Relaxed point defects in YScNi (Pnma)

Each is one defect in a periodic cell, named by the atoms that it adds and removes. Nearby atoms may have rearranged, and its site needn't be the most stable one. Unless it was free, the lattice is the bulk crystal's, which may come from another functional.

One interstitial H atom (HNi8Sc8Y8), relaxed in r2SCAN with the lattice free:
25
Lattice="0 -9.3217 0 6.7441 13.9825 -0.0204 -0.0247 -4.6608 8.0698" pbc="T T T"
Sc 0.926 -3.509 0.693
H 0.95 -1.171 0.699
Sc 0.926 1.168 0.693
Ni 5.154 1.152 0.769
Ni 5.154 5.828 0.769
Y 3.228 -1.171 1.393
Y 3.231 3.49 1.404
Y 6.561 3.49 2.718
Y 6.585 8.151 2.667
Ni 1.752 -3.488 3.322
Ni 1.752 1.146 3.322
Sc 4.267 1.157 3.401
Sc 4.267 5.823 3.401
Sc 2.464 -5.832 4.726
Sc 2.471 -1.171 4.687
Ni 4.978 -1.171 4.804
Ni 4.967 3.49 4.826
Y 0.172 -8.166 5.467
Y 0.172 -3.497 5.467
Y 3.55 -3.476 6.692
Y 3.55 1.134 6.692
Ni 1.641 -5.832 7.25
Ni 1.595 -1.171 7.37
Sc 5.859 -1.171 7.432
Sc 5.836 3.49 7.441
